Relaxed structures: P63mc CdBr2(0001) [4H polytype] on Fm-3m ZrO2(111)

3 cells of CdBr2(0001) on 4 of ZrO2(111), with [01-10] along [10-1]; the film is strained by +4.0% and +4.0% in the plane and −3.2% along its normal. The learned potential PET-MAD placed the film on the substrate, for up to three pairs of terminations. DFT then relaxed up to 6 Å on each side of the interface, with the rest of the substrate held and the rest of the film rigid, and the same atoms of each slab alone.

The interface (24 Br, 12 Cd, 56 O and 28 Zr atoms), relaxed in r2SCAN+rVV10:
120
Lattice="7.1852 0 0 -3.5926 6.2226 0 0 0 57.6" pbc="T T F"
O 0.003 2.074 7.145
O 3.596 2.074 7.145
O -1.793 5.186 7.145
O 1.799 5.186 7.145
Zr 1.795 3.103 7.939
Zr 5.387 3.103 7.939
Zr -0.002 6.214 7.939
Zr 3.591 6.214 7.939
O 1.798 1.035 8.679
O 5.391 1.035 8.679
O 0.002 4.146 8.679
O 3.595 4.146 8.679
O -1.796 3.109 10.087
O 1.797 3.109 10.087
O -3.592 6.221 10.087
O 0.001 6.221 10.087
Zr 1.792 1.035 10.833
Zr 5.385 1.035 10.833
Zr -0.005 4.146 10.833
Zr 3.588 4.146 10.833
O 0.001 2.072 11.562
O 3.593 2.072 11.562
O -1.796 5.184 11.562
O 1.797 5.184 11.562
O 1.796 1.037 13.031
O 5.389 1.037 13.031
O 0 4.148 13.031
O 3.593 4.148 13.031
Zr 0 2.074 13.765
Zr 3.593 2.074 13.765
Zr -1.796 5.186 13.765
Zr 1.796 5.186 13.765
O 0 0 14.498
O 3.593 0 14.498
O -1.796 3.111 14.498
O 1.796 3.111 14.498
O 0 2.074 15.965
O 3.593 2.074 15.965
O -1.796 5.186 15.965
O 1.796 5.186 15.965
Zr 0 0 16.698
Zr 3.593 0 16.698
Zr -1.796 3.111 16.698
Zr 1.796 3.111 16.698
O 1.796 1.037 17.431
O 5.389 1.037 17.431
O 0 4.148 17.431
O 3.593 4.148 17.431
O 0 0 18.898
O 3.593 0 18.898
O -1.796 3.111 18.898
O 1.796 3.111 18.898
Zr 1.796 1.037 19.631
Zr 5.389 1.037 19.631
Zr 0 4.148 19.631
Zr 3.593 4.148 19.631
O 0 2.074 20.365
O 3.593 2.074 20.365
O -1.796 5.186 20.365
O 1.796 5.186 20.365
O 1.805 1.008 21.818
O 5.382 1.006 21.818
O -0.001 4.186 21.852
O 3.595 4.174 21.863
Zr 0 2.068 22.582
Zr 3.589 2.07 22.578
Zr -1.792 5.197 22.563
Zr 1.795 5.194 22.561
O 0.011 0.055 23.341
O 1.783 3.075 23.274
O 5.399 3.053 23.28
O 3.587 0.042 23.36
O -1.81 5.109 24.687
O 1.82 5.139 24.681
O 0.011 2.142 24.78
O 3.578 2.167 24.753
Zr 5.383 3.093 25.436
Zr 1.794 3.171 25.445
Zr -3.568 6.192 25.48
Zr -0.014 6.208 25.489
O 1.809 0.949 26.208
O 5.369 1.013 26.187
O 0.031 4.23 26.278
O 3.577 4.219 26.304
Br 1.997 2.24 29.224
Br -1.603 4.279 29.229
Br 5.6 0.12 29.251
Cd 0.793 0.131 30.721
Cd 4.394 2.229 30.715
Cd 0.803 4.283 30.715
Br 3.183 0.146 32.18
Br -0.394 2.216 32.197
Br 3.199 4.279 32.219
Br 5.591 0.144 35.278
Br 1.999 2.218 35.278
Br -1.594 4.292 35.278
Cd 3.196 0.146 36.774
Cd -0.396 2.22 36.774
Cd 3.196 4.294 36.774
Br 0.801 0.146 38.276
Br 4.394 2.22 38.276
Br 0.801 4.294 38.276
Br 5.59 0.153 41.385
Br 1.998 2.228 41.385
Br -1.595 4.302 41.385
Cd 0.801 0.152 42.88
Cd 4.393 2.226 42.88
Cd 0.801 4.3 42.88
Br 3.194 0.152 44.381
Br -0.398 2.227 44.381
Br 3.194 4.301 44.381
Br 5.589 0.151 47.483
Br 1.997 2.226 47.483
Br -1.596 4.3 47.483
Cd 3.194 0.152 48.972
Cd -0.398 2.227 48.972
Cd 3.194 4.301 48.972
Br 0.799 0.153 50.46
Br 4.391 2.227 50.46
Br 0.799 4.301 50.46

The strained slab of P63mc CdBr2(0001) [4H polytype] alone (24 Br and 12 Cd atoms), relaxed in r2SCAN+rVV10:
36
Lattice="7.1852 0 0 -3.5926 6.2226 0 0 0 34.56" pbc="T T F"
Br 5.582 0.148 6.65
Br 1.988 2.223 6.649
Br -1.605 4.296 6.65
Cd 0.794 0.15 8.139
Cd 4.386 2.224 8.138
Cd 0.793 4.3 8.137
Br 3.188 0.148 9.627
Br -0.405 2.22 9.624
Br 3.189 4.295 9.626
Br 5.586 0.148 12.728
Br 1.994 2.222 12.728
Br -1.599 4.296 12.728
Cd 3.191 0.15 14.224
Cd -0.401 2.224 14.224
Cd 3.191 4.298 14.224
Br 0.796 0.149 15.726
Br 4.389 2.224 15.726
Br 0.796 4.298 15.726
Br 5.585 0.157 18.835
Br 1.992 2.232 18.835
Br -1.6 4.306 18.835
Cd 0.795 0.156 20.331
Cd 4.388 2.23 20.331
Cd 0.795 4.304 20.331
Br 3.189 0.156 21.831
Br -0.404 2.23 21.831
Br 3.189 4.305 21.831
Br 5.584 0.155 24.933
Br 1.992 2.23 24.933
Br -1.601 4.304 24.933
Cd 3.189 0.156 26.423
Cd -0.403 2.231 26.423
Cd 3.189 4.305 26.423
Br 0.793 0.157 27.91
Br 4.386 2.231 27.91
Br 0.793 4.305 27.91
